Relaxed structures: Rb2KAs

Biaxial strain was applied to Rb2KAs in the (0001) plane. Positive strain is tensile. Indices refer to the conventional cell of the ordered crystal (P63/mmc). The atoms and the rest of the lattice relaxed, so that the only stress is the imposed one.

Rb2KAs (P63/mmc), relaxed in PBEsol (VASP):
{"group": "P6_3/mmc", "cell": {"a": 5.841, "c": 10.746}, "sites": [["As", "2c", "1/3", "2/3", 0.25], ["K", "2b", 0, 0, 0.25], ["Rb", "4f", "1/3", "2/3", 0.5817]]}

Rb2KAs (P63/mmc), -0.5% biaxial strain in the (0001) plane, relaxed in HSE06 (VASP):
{"group": "P6_3/mmc", "cell": {"a": 5.877, "c": 10.922}, "sites": [["As", "2c", "1/3", "2/3", 0.25], ["K", "2b", 0, 0, 0.25], ["Rb", "4f", "1/3", "2/3", 0.5825]]}

Rb2KAs (P63/mmc), -0.5% biaxial strain in the (0001) plane, relaxed in PBEsol (VASP):
{"group": "P6_3/mmc", "cell": {"a": 5.812, "c": 10.77}, "sites": [["As", "2c", "1/3", "2/3", 0.25], ["K", "2b", 0, 0, 0.25], ["Rb", "4f", "1/3", "2/3", 0.582]]}

Rb2KAs (P63/mmc), -0.5% biaxial strain in the (0001) plane, relaxed in r2SCAN (VASP):
{"group": "P6_3/mmc", "cell": {"a": 5.857, "c": 10.88}, "sites": [["As", "2c", "1/3", "2/3", 0.25], ["K", "2b", 0, 0, 0.25], ["Rb", "4f", "1/3", "2/3", 0.583]]}

Rb2KAs (P63/mmc), +0.5% biaxial strain in the (0001) plane, relaxed in HSE06 (VASP):
{"group": "P6_3/mmc", "cell": {"a": 5.936, "c": 10.871}, "sites": [["As", "2c", "1/3", "2/3", 0.25], ["K", "2b", 0, 0, 0.25], ["Rb", "4f", "1/3", "2/3", 0.5819]]}

Rb2KAs (P63/mmc), +0.5% biaxial strain in the (0001) plane, relaxed in PBEsol (VASP):
{"group": "P6_3/mmc", "cell": {"a": 5.87, "c": 10.723}, "sites": [["As", "2c", "1/3", "2/3", 0.25], ["K", "2b", 0, 0, 0.25], ["Rb", "4f", "1/3", "2/3", 0.5814]]}

Rb2KAs (P63/mmc), +0.5% biaxial strain in the (0001) plane, relaxed in r2SCAN (VASP):
{"group": "P6_3/mmc", "cell": {"a": 5.916, "c": 10.834}, "sites": [["As", "2c", "1/3", "2/3", 0.25], ["K", "2b", 0, 0, 0.25], ["Rb", "4f", "1/3", "2/3", 0.5825]]}

Rb2KAs (P63/mmc), +1% biaxial strain in the (0001) plane, relaxed in HSE06 (VASP):
{"group": "P6_3/mmc", "cell": {"a": 5.965, "c": 10.848}, "sites": [["As", "2c", "1/3", "2/3", 0.25], ["K", "2b", 0, 0, 0.25], ["Rb", "4f", "1/3", "2/3", 0.5815]]}

Rb2KAs (P63/mmc), +1% biaxial strain in the (0001) plane, relaxed in PBEsol (VASP):
{"group": "P6_3/mmc", "cell": {"a": 5.9, "c": 10.701}, "sites": [["As", "2c", "1/3", "2/3", 0.25], ["K", "2b", 0, 0, 0.25], ["Rb", "4f", "1/3", "2/3", 0.5812]]}

Rb2KAs (P63/mmc), +1% biaxial strain in the (0001) plane, relaxed in r2SCAN (VASP):
{"group": "P6_3/mmc", "cell": {"a": 5.946, "c": 10.812}, "sites": [["As", "2c", "1/3", "2/3", 0.25], ["K", "2b", 0, 0, 0.25], ["Rb", "4f", "1/3", "2/3", 0.5823]]}

Rb2KAs (P63/mmc), +1% biaxial strain in the (0001) plane, other dimensions held, relaxed in HSE06 (VASP):
{"group": "P6_3/mmc", "cell": {"a": 5.965, "c": 10.896}, "sites": [["As", "2c", "1/3", "2/3", 0.25], ["K", "2b", 0, 0, 0.25], ["Rb", "4f", "1/3", "2/3", 0.5817]]}

Rb2KAs (P63/mmc), +1% biaxial strain in the (0001) plane, other dimensions held, relaxed in PBEsol (VASP):
{"group": "P6_3/mmc", "cell": {"a": 5.9, "c": 10.746}, "sites": [["As", "2c", "1/3", "2/3", 0.25], ["K", "2b", 0, 0, 0.25], ["Rb", "4f", "1/3", "2/3", 0.5812]]}

Rb2KAs (P63/mmc), +1% biaxial strain in the (0001) plane, other dimensions held, relaxed in r2SCAN (VASP):
{"group": "P6_3/mmc", "cell": {"a": 5.946, "c": 10.856}, "sites": [["As", "2c", "1/3", "2/3", 0.25], ["K", "2b", 0, 0, 0.25], ["Rb", "4f", "1/3", "2/3", 0.5824]]}
